Relaxed structures: amorphous Ge28Se43Te29

A learned potential made each cell by melting and quenching, and DFT then relaxed it at 0 K.

A cell of the glass, with its volume free (Ge28Se43Te29), relaxed in r2SCAN+rVV10:
100
Lattice="14.7113 0 0 0 14.7113 0 0 0 14.7113" pbc="T T T"
Se 0.712 1.686 0.266
Ge 14.045 10.955 0.312
Se 1.68 11.308 0.385
Se 12.903 12.983 0.379
Te 10.119 3.408 0.99
Te 7.803 14.583 0.97
Te 5.849 5.241 1.247
Te 2.457 9.02 1.173
Se 9.847 7.84 1.378
Ge 2.705 1.995 1.546
Te 4.262 14.625 1.705
Te 9.807 11.832 1.934
Se 14.008 4.476 1.977
Se 13.427 9.425 2.079
Se 5.597 11.514 2.444
Ge 3.977 3.945 2.476
Ge 11.07 9.581 2.519
Te 7.653 8.108 2.707
Ge 12.062 3.463 2.811
Te 12.385 0.807 3.113
Ge 7.776 10.679 3.106
Se 2.422 5.59 3.272
Te 8.473 1.854 3.631
Se 0.509 12.571 3.596
Se 1.689 1.749 3.738
Se 2.248 9.459 3.677
Ge 0.783 3.935 3.754
Se 10.791 5.199 3.909
Ge 4.324 10.482 4.168
Te 7.359 4.214 4.508
Se 14.433 7.248 4.525
Ge 4.973 3.169 4.633
Ge 13.782 14.05 4.813
Ge 12.095 6.963 4.923
Se 10.977 9.05 4.871
Te 4.838 0.639 5.205
Se 5.345 8.582 5.164
Se 8.132 11.325 5.384
Se 11.934 12.594 5.593
Te 7.541 0.204 5.66
Ge 1.376 12.376 5.792
Se 14.529 3.73 5.911
Se 3.805 12.11 5.878
Te 10.936 0.636 6.372
Se 3.761 4.282 6.364
Ge 7.167 9.471 6.448
Ge 14.442 6.016 6.571
Se 0.587 14.482 6.628
Se 10.182 3.079 6.845
Te 8.657 7.38 6.766
Se 12.237 6.54 7.269
Te 0.304 10.494 7.302
Ge 12.782 11.788 7.704
Se 6.551 6.557 8.099
Ge 3.515 10.368 8.116
Se 6.986 2.699 8.178
Te 1.674 6.79 8.171
Ge 4.659 3.211 8.324
Se 11.42 10.049 8.576
Te 6.23 10.569 8.657
Se 8.818 12.874 8.806
Ge 10.656 14.403 8.804
Se 13.283 3.411 8.915
Ge 10.917 3.209 9.041
Se 2.931 12.599 9.126
Te 5.048 14.065 9.194
Se 3.449 1.38 9.285
Ge 7.563 4.749 9.279
Se 12.804 13.486 9.352
Se 9.84 5.197 9.772
Te 4.308 5.246 10.01
Ge 9.915 11.164 10.092
Se 10.314 1.38 10.439
Se 13.017 7.199 10.433
Te 8.301 9.076 10.426
Ge 0.577 6.627 10.546
Te 2.453 10.143 10.917
Ge 13.88 3.284 11.198
Se 14.675 1.053 11.419
Se 6.422 4.767 11.368
Se 1.062 4.599 11.656
Se 1.891 7.865 12.08
Ge 12.14 6.268 12.451
Te 9.828 7.588 12.462
Te 10.367 12.087 12.46
Ge 13.023 12.667 12.523
Se 12.054 3.86 12.593
Te 5.809 8.053 12.648
Te 5.713 1.684 12.673
Se 2.72 13.733 12.659
Se 13.644 10.15 12.79
Te 4.571 10.463 12.799
Ge 1.797 1.179 12.957
Se 3.538 2.857 13.168
Te 6.829 12.779 13.703
Ge 4.726 14.339 13.857
Te 4.079 6.323 14.044
Ge 11.449 9.284 13.981
Te 10.096 0.99 14.388
Se 12.854 7.151 14.463

A cell of the glass, with its volume free (Ge28Se43Te29), relaxed in r2SCAN+rVV10:
100
Lattice="14.736 0 0 0 14.736 0 0 0 14.736" pbc="T T T"
Se 10.434 5.834 0.093
Se 3.587 6.718 0.084
Te 6.027 2.317 0.279
Se 0.276 12.276 0.461
Ge 11.896 4.183 0.862
Te 14.573 7.789 1
Se 11.576 10.279 1.283
Se 6.277 12.89 1.285
Ge 1.454 14.139 1.294
Ge 14.166 5.106 1.399
Te 8.09 8.185 1.539
Se 14.701 1.171 1.94
Te 9.668 11.851 1.989
Ge 6.162 0.427 2.059
Ge 9.022 2.648 2.288
Ge 9.611 6.221 2.327
Te 3.766 10.058 2.443
Se 11.326 3.028 2.898
Se 7.951 4.634 3.011
Ge 4.893 7.5 3.026
Se 3.328 2.749 3.118
Ge 1.623 8.613 3.082
Te 12.549 13.993 3.055
Se 2.512 13.462 3.27
Ge 4.13 0.511 3.47
Se 8.078 0.77 3.465
Te 7.845 9.774 3.759
Ge 11.604 6.153 3.927
Te 14.107 5.11 3.985
Se 11.906 8.541 4.081
Se 2.698 6.908 4.221
Te 0.299 10.406 4.417
Te 10.775 12.332 4.431
Se 6.224 8.146 5.112
Te 14.07 14.719 5.189
Ge 3.754 2.886 5.45
Se 4.396 11.592 5.496
Te 4.596 0.521 6.019
Se 5.299 4.627 5.97
Te 10.763 5.176 6.214
Ge 2.242 10.828 6.158
Se 1.585 3.277 6.337
Te 12.718 2.101 6.386
Se 7.667 11.607 6.413
Ge 11.727 8.55 6.464
Se 9.628 7.414 6.71
Ge 5.711 10.017 6.945
Se 11.526 10.734 7.391
Te 1.317 12.924 7.441
Se 13.483 7.338 7.548
Se 2.535 8.94 7.497
Te 10.989 0.445 7.811
Se 7.992 2.443 7.751
Ge 5.981 3.677 8.038
Ge 9.197 10.862 8.07
Ge 2.297 3.454 8.589
Se 2.549 5.804 8.715
Te 0.139 9.154 8.735
Te 13.512 4.164 8.945
Te 3.703 12.782 8.857
Se 4.314 2.204 8.967
Te 8.165 8.832 9.307
Se 6.389 5.621 9.375
Se 9.736 12.598 9.613
Se 0.538 2.58 9.946
Ge 8.927 3.001 9.911
Te 9.785 5.496 10.142
Te 10.916 1.376 10.366
Te 6.41 10.738 10.371
Te 12.545 10.209 10.461
Te 0.048 12.261 10.708
Ge 2.895 6.064 11.019
Te 2.539 14.043 11.016
Se 4.332 7.944 11.095
Te 12.288 5.345 11.2
Se 7.131 2.477 11.458
Ge 6.072 4.59 11.499
Ge 8.506 11.8 11.489
Se 0.779 6.675 11.961
Te 5.552 13.734 12.044
Se 3.794 4.13 12.07
Se 0.045 0.648 12.631
Se 13.152 9.394 12.84
Se 9.412 10.041 12.848
Se 8.082 13.713 12.781
Ge 14.107 13.121 13.111
Se 7.008 6.028 13.194
Se 2.088 10.014 13.168
Ge 5.209 7.574 13.26
Se 11.725 13.147 13.314
Ge 11.471 10.807 13.718
Ge 1.715 7.776 13.835
Se 12.075 2.518 13.951
Se 6.017 9.677 14.005
Ge 4.562 13.038 14.375
Ge 14.314 2.02 14.497
Te 8.712 2.241 14.496
Se 3.173 0.259 14.636
Ge 3.876 10.616 14.592
Se 0.946 4.008 14.658

A cell of the glass, with its volume free (Ge28Se43Te29), relaxed in r2SCAN+rVV10:
100
Lattice="14.7569 0 0 0 14.7569 0 0 0 14.7569" pbc="T T T"
Ge 3.619 0.642 0.023
Se 1.895 13.752 0.11
Se 10.949 1.844 0.347
Ge 11.485 8.83 0.378
Se 7.305 2.617 0.52
Ge 4.735 8.186 0.686
Se 14.747 10.723 0.719
Se 2.375 7.695 0.811
Ge 13.064 3.008 0.902
Se 12.952 7.053 0.977
Se 14.702 1.339 1.126
Ge 6.223 13.061 1.165
Ge 8.892 10.23 1.409
Se 9.477 5.498 1.596
Se 5.666 6.154 1.564
Ge 9.293 3.144 1.726
Se 11.199 10.513 2.036
Se 4.342 11.909 2.07
Se 3.894 1.269 2.373
Ge 6.288 1.619 2.476
Ge 5.344 9.794 2.477
Ge 11.628 5.885 2.571
Se 7.305 14.278 2.872
Ge 2.563 3.732 2.955
Se 12.831 3.906 3.05
Te 12.467 14.117 3.112
Se 7.585 9.884 3.337
Se 9.378 2.252 3.91
Ge 5.285 6.521 3.879
Se 10.223 13.16 3.88
Te 6.976 3.267 4.375
Te 4.012 8.746 4.449
Se 1.602 2.273 4.721
Se 4.226 4.518 4.707
Se 11.485 6.886 4.727
Te 1.177 6.279 4.811
Te 14.205 10.873 4.776
Te 12.766 1.097 5.192
Te 7.425 6.636 5.436
Te 4.017 13.728 5.559
Ge 13.537 6.3 5.856
Te 10.388 9.938 6.107
Ge 10.784 12.462 6.101
Ge 1.09 4.038 6.21
Se 5.694 11.963 6.387
Ge 13.214 12.516 6.554
Se 14.398 14.565 6.696
Se 13.492 4.094 6.786
Ge 0.01 9.737 7.048
Te 5.449 6.989 7.422
Se 2.29 9.638 7.492
Se 9.39 13.72 7.542
Te 3.835 0.691 7.657
Te 6.271 2.059 7.735
Se 13.557 7.767 7.715
Te 8.106 9.871 7.792
Se 8.505 4.628 8.138
Te 2.646 3.938 8.335
Se 13.67 11.275 8.529
Ge 4.881 11.672 8.62
Se 10.487 2.077 8.959
Te 2.43 6.63 9.115
Te 2.361 12.084 9.051
Ge 8.61 12.1 9.101
Te 10.401 7.866 9.189
Ge 6.885 5.86 9.338
Te 5.558 9.403 9.756
Ge 10.014 4.173 9.933
Te 6.416 13.222 10.133
Te 12.038 5.765 10.155
Se 12.33 14.029 10.238
Se 6.41 2.113 10.273
Te 14.403 2.623 10.318
Ge 12.061 1.58 10.619
Te 5.321 4.352 10.829
Se 10.047 11.274 10.879
Te 8.365 7.293 10.963
Te 3.266 14.09 10.969
Se 0.111 12.013 11.808
Te 2.35 6.323 11.868
Ge 10.822 13.263 11.883
Se 0.047 0.811 12.092
Te 6.327 10.717 12.118
Se 9.199 3.919 12.21
Se 9.066 0.028 12.392
Te 14.747 7.759 12.399
Ge 10.469 1.958 12.573
Ge 2.243 12.541 12.785
Se 12.251 9.471 12.935
Te 6.052 8.083 13.227
Se 3.259 10.418 13.175
Te 3.145 2.914 13.583
Ge 13.475 11.428 13.614
Ge 0.614 2.332 13.792
Se 13.915 4.238 13.833
Se 5.621 14.39 14.01
Ge 1.372 9.269 14.085
Se 11.801 13.054 14.067
Se 9.196 8.343 14.723
Se 7.92 11.872 14.733

A cell of the glass, with its volume free (Ge28Se43Te29), relaxed in r2SCAN+rVV10:
100
Lattice="14.7706 0 0 0 14.7706 0 0 0 14.7706" pbc="T T T"
Se 9.842 2.502 0.13
Ge 5.227 6.287 0.357
Se 6.478 4.239 0.494
Se 9.737 6.138 0.609
Ge 7.345 12.922 0.59
Ge 0.354 11.012 0.815
Te 12.628 11.802 0.813
Ge 0.373 14.47 0.803
Se 8.414 10.898 1.244
Ge 6.695 9.301 1.582
Ge 4.308 13.357 1.737
Se 4.61 10.573 1.992
Te 1.563 3.176 2.261
Se 6.537 14.356 2.252
Se 4.225 6.632 2.457
Te 12.652 6.445 2.793
Se 0.923 10.403 3.041
Se 7.704 8.026 3.239
Se 0.317 14.488 3.221
Te 3.208 1.405 3.57
Te 5.317 3.348 3.683
Se 9.166 4.002 3.77
Te 9.424 14.095 3.805
Ge 6.18 6.124 3.901
Se 11.961 14.151 3.939
Te 11.306 10.184 4.012
Ge 1.16 12.459 4.166
Ge 11.299 4.902 4.374
Ge 4.564 10.745 4.414
Se 12.591 2.913 4.59
Se 3.472 12.886 4.749
Ge 12.366 7.977 4.856
Te 7.044 11.176 5.002
Se 1.495 4.78 5.271
Te 3.221 8.716 5.263
Se 6.495 1.716 5.365
Ge 12.214 12.263 5.369
Se 14.499 8.47 5.81
Ge 8.399 3.09 5.873
Ge 14.369 3.495 6.037
Se 10.764 6.603 6.037
Te 5.175 7.077 6.239
Te 14.62 12.26 6.411
Ge 9.387 14.408 6.384
Ge 0.484 6.412 6.709
Se 0.035 1.387 7.016
Se 10.048 1.84 7.069
Se 10.741 12.619 7.235
Te 8.689 8.753 7.376
Ge 6.69 12.045 7.394
Te 3.926 2.662 7.548
Te 7.548 4.919 7.577
Se 13.529 5.068 7.582
Se 7.393 14.304 7.643
Se 4.443 12.119 8.123
Se 12.225 9.542 8.482
Se 1.898 6.973 8.57
Te 1.598 9.492 8.758
Se 8.073 10.772 8.879
Te 6.189 3.031 9.083
Se 2.195 3.684 9.157
Ge 0.416 2.086 9.296
Ge 10.399 8.225 9.273
Te 13.105 13.694 9.31
Se 10.941 5.928 9.491
Ge 14.016 9.241 10.028
Se 13.395 3.491 10.182
Ge 4.975 11.405 10.357
Te 5.283 8.878 10.508
Te 0.674 14.574 10.538
Te 9.99 0.954 10.97
Se 6.907 12.761 10.997
Te 11.151 13.199 11.191
Se 3.896 0.626 11.275
Te 4.766 5.196 11.315
Te 14.179 7.004 11.39
Ge 2.731 9.216 11.402
Se 9.637 8.641 11.477
Se 2.972 11.708 11.544
Ge 10.285 6.332 11.733
Se 13.853 10.836 11.824
Se 8.511 4.745 11.88
Ge 5.716 14.312 12.341
Te 12.369 2.783 12.42
Te 3.677 2.899 12.596
Ge 13.925 8.866 13.162
Se 6.711 1.462 13.3
Ge 8.982 0.889 13.391
Te 3.204 5.952 13.499
Ge 11.577 6.326 13.856
Se 5.322 12.584 14.084
Ge 8.586 4.458 14.223
Te 13.571 4.679 14.202
Se 9.349 13.471 14.201
Te 12.977 14.158 14.221
Se 6.319 8.23 14.277
Se 11.972 8.594 14.469
Te 1.37 1.905 14.596
Se 1.034 8.953 14.631
Se 1.722 12.708 14.692

A cell of the glass, with its volume free (Ge28Se43Te29), relaxed in r2SCAN+rVV10:
100
Lattice="14.7937 0 0 0 14.7937 0 0 0 14.7937" pbc="T T T"
Se 9.946 14.545 0.21
Se 6.906 2.41 0.257
Se 13.08 8.956 0.359
Se 0.937 3.283 0.627
Ge 14.423 5.327 0.616
Te 1.691 6.93 0.575
Ge 0.62 9.342 0.721
Se 12.95 12.227 0.861
Ge 6.544 12.319 0.929
Se 9.872 7.519 1.198
Ge 7.5 7.167 1.534
Se 10.008 3.549 1.619
Se 1.385 13.917 1.897
Se 12.613 1.315 1.982
Ge 13.818 14.067 2.101
Te 4.775 10.784 2.204
Se 4.088 1.906 2.294
Ge 7.725 3.435 2.258
Ge 14.378 2.828 2.538
Te 7.684 13.893 2.603
Se 13.389 4.97 2.766
Se 6.773 5.446 3.019
Se 9.855 11.193 3.011
Ge 12.228 11.277 2.958
Ge 10.341 8.87 3.131
Te 6.7 9.086 3.236
Te 1.247 9.798 3.237
Se 2.542 5.011 3.57
Se 12.67 9.031 3.662
Ge 1.243 12.368 3.744
Ge 2.745 2.729 4.077
Ge 5.408 1.254 4.187
Se 7.609 2.15 4.28
Se 10.433 5.869 4.273
Te 5.364 13.446 4.271
Se 0.57 1.85 4.454
Te 13.479 12.987 4.553
Se 9.171 7.793 4.887
Se 11.062 1.985 5.288
Se 4.156 7.275 5.521
Ge 2.203 5.909 5.716
Te 2.645 12.928 5.783
Se 9.714 13.512 5.751
Se 4.116 2.255 5.935
Se 0.252 7.254 5.875
Se 3.487 9.506 6.074
Se 7.439 10.447 6.535
Ge 10.658 5.451 6.623
Te 12.481 3.583 6.693
Se 8.331 4.841 6.853
Ge 10.639 0.474 7.085
Ge 1.469 8.846 7.18
Ge 8.038 12.602 7.202
Se 1.935 4.209 7.393
Se 6.364 14.27 7.625
Te 11.758 7.591 7.722
Te 0.356 11.035 7.891
Te 12.986 14.447 7.905
Te 5.917 7.529 8.572
Te 8.373 8.819 8.588
Se 9.45 1.654 8.795
Ge 7.581 5.316 9.049
Ge 0.912 5.648 8.997
Se 2.328 7.596 9.04
Se 3.041 1.14 9.232
Se 6.306 3.326 9.313
Te 13.093 5.844 9.355
Se 9.075 12.658 9.354
Ge 7.895 14.762 9.39
Te 13.662 1.731 9.571
Te 13.095 10.057 9.677
Te 9.161 6.618 10.759
Se 4.21 12.504 10.81
Ge 2.96 2.699 11.024
Se 0.704 13.063 11.049
Ge 2.705 14.349 10.997
Te 5.33 8.6 11.171
Te 0.893 4.289 11.288
Te 5.006 4.29 11.3
Se 6.888 0.592 11.441
Te 0.148 8.859 11.398
Ge 13.831 14.724 11.438
Se 11.727 13.582 11.512
Te 10.905 9.078 11.881
Te 8.078 11.599 12.038
Ge 6.064 13.251 12.128
Te 3.279 7.186 12.484
Se 10.272 2.436 12.64
Ge 7.68 8.083 12.728
Se 2.788 1.096 12.813
Ge 13.005 8.077 12.943
Ge 11.405 0.394 13.221
Te 12.739 5.496 13.413
Se 13.739 0.842 13.641
Te 2.095 10.951 14.051
Se 6.589 6.473 14.275
Se 5.193 13.665 14.28
Te 4.162 9.18 14.381
Te 8.1 10.568 14.619
Ge 9.233 2.033 14.734

A cell of the glass, with its volume free (Ge28Se43Te29), relaxed in r2SCAN+rVV10:
100
Lattice="14.762 0 0 0 14.762 0 0 0 14.762" pbc="T T T"
Ge 11.515 12.742 0.382
Ge 4.593 14.507 0.589
Ge 3.881 2.189 0.972
Se 9.441 2.447 1.004
Se 6.836 11.375 1.084
Se 0.207 3.371 1.195
Te 1.586 7.022 1.181
Ge 7.343 1.395 1.403
Se 12.736 14.553 1.417
Ge 6.365 6.523 1.487
Te 11.092 10.525 1.597
Se 8.332 8.15 1.83
Se 5.8 3.072 2.144
Ge 5.832 13.144 2.306
Se 1.577 13.153 2.332
Se 2.023 2.543 2.483
Te 13.914 7.174 2.538
Te 3.322 5.852 2.878
Ge 14.023 4.573 3.045
Ge 14.177 13.782 3.136
Se 4.875 8.005 3.248
Ge 7.442 10.169 3.177
Se 7.545 14.57 3.158
Se 11.824 3.6 3.25
Te 8.501 6.294 3.695
Se 9.757 10.91 3.725
Se 4.735 12.018 4.133
Ge 2.782 13.34 4.397
Te 13.371 11.749 4.539
Se 14.521 0.905 4.559
Se 10.707 0.14 4.7
Se 3.385 0.871 4.656
Ge 12.354 1.828 4.78
Ge 6.324 7.174 4.998
Te 0.762 4.222 5.137
Te 11.852 6.765 5.635
Te 1.057 8.432 5.656
Se 8.821 3.903 5.849
Se 5.336 5.216 5.996
Ge 11.849 13.272 6.04
Ge 14.395 6.302 6.261
Te 1.347 12.576 6.418
Se 6.322 1.041 6.488
Te 6.636 8.96 6.84
Ge 10.871 4.646 6.905
Ge 3.991 0.993 6.967
Se 10.109 12.015 7.084
Te 12.619 2.79 7.164
Ge 7.258 4.931 7.404
Te 2.525 8.513 7.935
Te 11.781 8.988 7.944
Te 3.03 3.201 7.99
Te 8.474 7.18 8.015
Se 13.056 13.87 8.028
Se 9.606 1.357 8.184
Te 3.083 13.714 8.318
Ge 7.257 1.393 8.626
Se 14.499 5.831 8.586
Te 5.92 12.219 8.608
Ge 11.371 12.515 9.061
Te 0.832 2.07 9.254
Se 6.764 3.642 9.358
Ge 12.515 6.91 9.366
Te 0.44 9.689 9.388
Te 8.122 10.628 9.365
Te 10.516 5.159 9.452
Se 12.021 10.501 10.129
Te 6.444 14.29 10.296
Ge 10.308 0.942 10.397
Se 12.414 1.988 10.756
Se 6.213 7.068 10.904
Se 10.307 13.422 10.95
Se 0.855 3.685 11.2
Se 3.616 0.95 11.435
Se 3.816 10.217 11.457
Se 0.862 12.706 11.492
Se 13.091 7.419 11.629
Ge 1.636 9.232 11.652
Se 2.364 6.922 11.852
Se 8.849 1.954 11.989
Ge 4.422 8.024 12.092
Te 7.55 10.989 12.055
Ge 2.348 14.08 12.629
Ge 2.241 2.415 12.684
Te 12.495 5.232 12.862
Ge 7.411 7.386 12.95
Te 9.326 9.118 12.915
Te 12.633 1.312 13.246
Se 12.479 11.685 13.289
Se 0.538 9.578 13.663
Ge 0.097 12.039 13.843
Ge 10.086 1.11 13.864
Se 3.651 3.799 13.976
Te 8.197 5.142 14.033
Se 3.751 12.748 13.997
Se 6.505 0.513 14.135
Se 1.161 0.809 14.089
Se 5.524 8.232 14.259
Se 9.424 13.67 14.485
Te 10.712 6.128 14.726
